Relaxed structures: Pm-3m TlCl(110) on P63/mmc MoTe2(0001)

6 cells of TlCl(110) on 11 of MoTe2(0001), with [1-12] along [5-4-10]; the film is strained by +2.2% and −4.2% in the plane and +1.0% along its normal. The learned potential PET-MAD placed the film on the substrate, for up to three pairs of terminations. DFT then relaxed up to 6 Å on each side of the interface, with the rest of the substrate held and the rest of the film rigid, and the same atoms of each slab alone.

The interface (42 Cl, 44 Mo, 88 Te and 42 Tl atoms), relaxed in r2SCAN+rVV10:
216
Lattice="-1.7729 9.2123 0 -12.4104 -3.0708 0 0 0 57.6" pbc="T T F"
Te -10.642 -2.047 6.546
Te -12.415 1.024 6.546
Te -8.87 1.024 6.546
Te -5.324 1.024 6.546
Te -1.778 1.024 6.546
Te -10.642 4.094 6.546
Te -7.097 4.094 6.546
Te -3.551 4.094 6.546
Te -8.87 7.165 6.546
Te -5.324 7.165 6.546
Te -1.778 7.165 6.546
Mo -12.417 -1.023 8.335
Mo -8.872 -1.023 8.335
Mo -5.326 -1.023 8.335
Mo -10.644 2.048 8.335
Mo -7.099 2.048 8.335
Mo -3.553 2.048 8.335
Mo -12.417 5.119 8.335
Mo -8.872 5.119 8.335
Mo -5.326 5.119 8.335
Mo -1.78 5.119 8.335
Mo -3.553 8.19 8.335
Te -10.643 -2.047 10.129
Te -12.416 1.024 10.129
Te -8.87 1.023 10.129
Te -5.325 1.024 10.129
Te -1.779 1.024 10.129
Te -10.643 4.094 10.129
Te -7.098 4.094 10.129
Te -3.552 4.094 10.129
Te -8.87 7.165 10.129
Te -5.325 7.165 10.129
Te -1.779 7.165 10.129
Te -12.41 -1.024 13.607
Te -8.865 -1.024 13.607
Te -5.319 -1.024 13.607
Te -10.637 2.047 13.607
Te -7.092 2.047 13.607
Te -3.546 2.047 13.607
Te -12.41 5.118 13.607
Te -8.865 5.118 13.607
Te -5.319 5.118 13.607
Te -1.773 5.118 13.607
Te -3.546 8.189 13.607
Mo -10.637 -2.047 15.402
Mo -12.41 1.024 15.402
Mo -8.865 1.024 15.402
Mo -5.319 1.024 15.402
Mo -1.773 1.024 15.402
Mo -10.637 4.094 15.402
Mo -7.092 4.094 15.402
Mo -3.546 4.094 15.402
Mo -8.865 7.165 15.402
Mo -5.319 7.165 15.402
Mo -1.773 7.165 15.402
Te -12.41 -1.024 17.198
Te -8.865 -1.024 17.198
Te -5.319 -1.024 17.198
Te -10.637 2.047 17.198
Te -7.092 2.047 17.198
Te -3.546 2.047 17.198
Te -12.41 5.118 17.198
Te -8.865 5.118 17.198
Te -5.319 5.118 17.198
Te -1.773 5.118 17.198
Te -3.546 8.189 17.198
Te -10.637 -2.047 20.727
Te -12.41 1.024 20.727
Te -8.865 1.024 20.727
Te -5.319 1.024 20.727
Te -1.773 1.024 20.727
Te -10.637 4.094 20.727
Te -7.092 4.094 20.727
Te -3.546 4.094 20.727
Te -8.865 7.165 20.727
Te -5.319 7.165 20.727
Te -1.773 7.165 20.727
Mo -12.41 -1.024 22.522
Mo -8.865 -1.024 22.522
Mo -5.319 -1.024 22.522
Mo -10.637 2.047 22.522
Mo -7.092 2.047 22.522
Mo -3.546 2.047 22.522
Mo -12.41 5.118 22.522
Mo -8.865 5.118 22.522
Mo -5.319 5.118 22.522
Mo -1.773 5.118 22.522
Mo -3.546 8.189 22.522
Te -10.637 -2.047 24.317
Te -12.41 1.024 24.317
Te -8.865 1.024 24.317
Te -5.319 1.024 24.317
Te -1.773 1.024 24.317
Te -10.637 4.094 24.317
Te -7.092 4.094 24.317
Te -3.546 4.094 24.317
Te -8.865 7.165 24.317
Te -5.319 7.165 24.317
Te -1.773 7.165 24.317
Te -12.39 -1.012 27.8
Te -8.848 -1.022 27.803
Te -5.316 -1.012 27.807
Te -10.623 2.047 27.807
Te -7.082 2.052 27.807
Te -3.541 2.058 27.789
Te -12.393 5.125 27.809
Te -8.85 5.12 27.801
Te -5.318 5.131 27.796
Te -1.76 5.128 27.789
Te -3.539 8.198 27.787
Mo -10.617 -2.035 29.601
Mo -12.409 1.034 29.597
Mo -8.85 1.018 29.6
Mo -5.306 1.04 29.6
Mo -1.765 1.036 29.577
Mo -10.614 4.095 29.596
Mo -7.083 4.099 29.599
Mo -3.537 4.109 29.575
Mo -8.858 7.159 29.601
Mo -5.309 7.181 29.588
Mo -1.774 7.171 29.586
Te -12.405 -1.017 31.378
Te -8.843 -1.024 31.403
Te -5.311 -1.012 31.383
Te -10.627 2.044 31.386
Te -7.08 2.053 31.394
Te -3.522 2.075 31.378
Te -12.4 5.115 31.37
Te -8.845 5.112 31.401
Te -5.303 5.133 31.38
Te -1.781 5.129 31.382
Te -3.54 8.211 31.374
Cl -10.436 -0.34 34.818
Tl -7.33 0.357 34.77
Tl -9.877 3.054 34.825
Cl -6.781 3.773 34.815
Tl -3.652 4.532 34.785
Cl -9.488 6.366 34.843
Tl -6.372 7.022 34.814
Cl -4.231 1.068 34.859
Tl -1.136 1.88 34.861
Cl -12.955 2.257 34.867
Tl -12.581 5.58 34.926
Cl -3.254 7.779 34.944
Cl -5.962 -0.897 37.421
Tl -11.696 0.934 37.41
Cl -8.594 1.691 37.382
Tl -5.5 2.444 37.395
Cl -2.404 3.229 37.39
Cl -11.221 4.284 37.449
Cl -5.024 5.763 37.419
Cl -12.175 -2.38 37.462
Tl -9.048 -1.604 37.476
Tl -2.87 -0.136 37.489
Tl -8.123 5.03 37.465
Tl -1.923 6.539 37.488
Cl -10.368 -0.354 40.191
Tl -7.265 0.414 40.191
Cl -4.162 1.181 40.191
Tl -1.06 1.949 40.191
Cl -13.027 2.205 40.191
Tl -9.924 2.973 40.191
Cl -6.822 3.74 40.191
Tl -3.719 4.508 40.191
Tl -12.584 5.532 40.191
Cl -9.481 6.3 40.191
Tl -6.379 7.067 40.191
Cl -3.276 7.835 40.191
Cl -12.141 -2.401 42.901
Tl -9.038 -1.633 42.901
Cl -5.935 -0.866 42.901
Tl -2.833 -0.098 42.901
Tl -11.697 0.926 42.901
Cl -8.595 1.693 42.901
Tl -5.492 2.461 42.901
Cl -2.39 3.229 42.901
Cl -11.254 4.252 42.901
Tl -8.152 5.02 42.901
Cl -5.049 5.788 42.901
Tl -1.946 6.555 42.901
Cl -10.368 -0.354 45.612
Tl -7.265 0.414 45.612
Cl -4.162 1.181 45.612
Tl -1.06 1.949 45.612
Cl -13.027 2.205 45.612
Tl -9.924 2.973 45.612
Cl -6.822 3.74 45.612
Tl -3.719 4.508 45.612
Tl -12.584 5.532 45.612
Cl -9.481 6.3 45.612
Tl -6.379 7.067 45.612
Cl -3.276 7.835 45.612
Cl -12.145 -2.4 48.429
Tl -9.038 -1.636 48.371
Cl -5.94 -0.865 48.429
Tl -2.833 -0.101 48.371
Tl -11.697 0.923 48.371
Cl -8.6 1.694 48.429
Tl -5.492 2.458 48.371
Cl -2.394 3.23 48.429
Cl -11.259 4.253 48.429
Tl -8.152 5.017 48.371
Cl -5.054 5.789 48.429
Tl -1.946 6.553 48.371
Cl -10.378 -0.363 50.975
Tl -7.273 0.412 51.035
Cl -4.173 1.173 50.975
Tl -1.068 1.947 51.035
Cl -13.038 2.196 50.975
Tl -9.932 2.97 51.035
Cl -6.832 3.732 50.975
Tl -3.727 4.506 51.035
Tl -12.591 5.529 51.035
Cl -9.492 6.29 50.975
Tl -6.386 7.065 51.035
Cl -3.287 7.826 50.975

The strained slab of Pm-3m TlCl(110) alone (42 Cl and 42 Tl atoms), relaxed in r2SCAN+rVV10:
84
Lattice="-1.7729 9.2123 0 -12.4104 -3.0708 0 0 0 30.24" pbc="T T F"
Tl -1.11 1.893 7.046
Tl -12.568 5.537 7.039
Cl -10.36 -0.362 7.086
Tl -7.295 0.375 7.07
Cl -4.174 1.177 7.092
Cl -13.02 2.219 7.091
Tl -9.886 2.998 7.063
Cl -6.821 3.752 7.099
Tl -3.69 4.55 7.061
Cl -9.47 6.311 7.088
Tl -6.385 7.063 7.063
Cl -3.275 7.845 7.083
Cl -12.146 -2.408 9.623
Cl -5.945 -0.865 9.619
Tl -11.7 0.921 9.637
Cl -8.595 1.697 9.614
Tl -5.491 2.463 9.642
Cl -2.388 3.231 9.61
Cl -11.244 4.267 9.619
Cl -5.04 5.801 9.62
Tl -9.047 -1.631 9.691
Tl -2.844 -0.107 9.688
Tl -8.139 5.027 9.687
Tl -1.929 6.563 9.68
Cl -10.364 -0.35 12.435
Tl -7.261 0.418 12.435
Cl -4.158 1.185 12.435
Tl -1.056 1.953 12.435
Cl -13.023 2.209 12.435
Tl -9.92 2.977 12.435
Cl -6.818 3.744 12.435
Tl -3.715 4.512 12.435
Tl -12.58 5.536 12.435
Cl -9.477 6.303 12.435
Tl -6.375 7.071 12.435
Cl -3.272 7.839 12.435
Cl -12.137 -2.397 15.146
Tl -9.034 -1.63 15.146
Cl -5.931 -0.862 15.146
Tl -2.829 -0.094 15.146
Tl -11.693 0.929 15.146
Cl -8.591 1.697 15.146
Tl -5.488 2.465 15.146
Cl -2.386 3.232 15.146
Cl -11.25 4.256 15.146
Tl -8.147 5.024 15.146
Cl -5.045 5.792 15.146
Tl -1.942 6.559 15.146
Cl -10.364 -0.35 17.856
Tl -7.261 0.418 17.856
Cl -4.158 1.185 17.856
Tl -1.056 1.953 17.856
Cl -13.023 2.209 17.856
Tl -9.92 2.977 17.856
Cl -6.818 3.744 17.856
Tl -3.715 4.512 17.856
Tl -12.58 5.536 17.856
Cl -9.477 6.303 17.856
Tl -6.375 7.071 17.856
Cl -3.272 7.839 17.856
Tl -9.034 -1.632 20.615
Tl -2.829 -0.097 20.615
Tl -11.693 0.927 20.615
Tl -5.488 2.462 20.615
Tl -8.147 5.021 20.615
Tl -1.942 6.557 20.615
Cl -12.141 -2.396 20.674
Cl -5.936 -0.861 20.674
Cl -8.595 1.698 20.674
Cl -2.39 3.233 20.674
Cl -11.255 4.257 20.674
Cl -5.05 5.793 20.674
Cl -10.374 -0.359 23.22
Cl -4.169 1.176 23.22
Cl -13.034 2.2 23.22
Cl -6.828 3.735 23.22
Cl -9.488 6.294 23.22
Cl -3.283 7.83 23.22
Tl -7.269 0.415 23.279
Tl -1.063 1.951 23.279
Tl -9.928 2.974 23.279
Tl -3.723 4.51 23.279
Tl -12.587 5.533 23.279
Tl -6.382 7.069 23.279
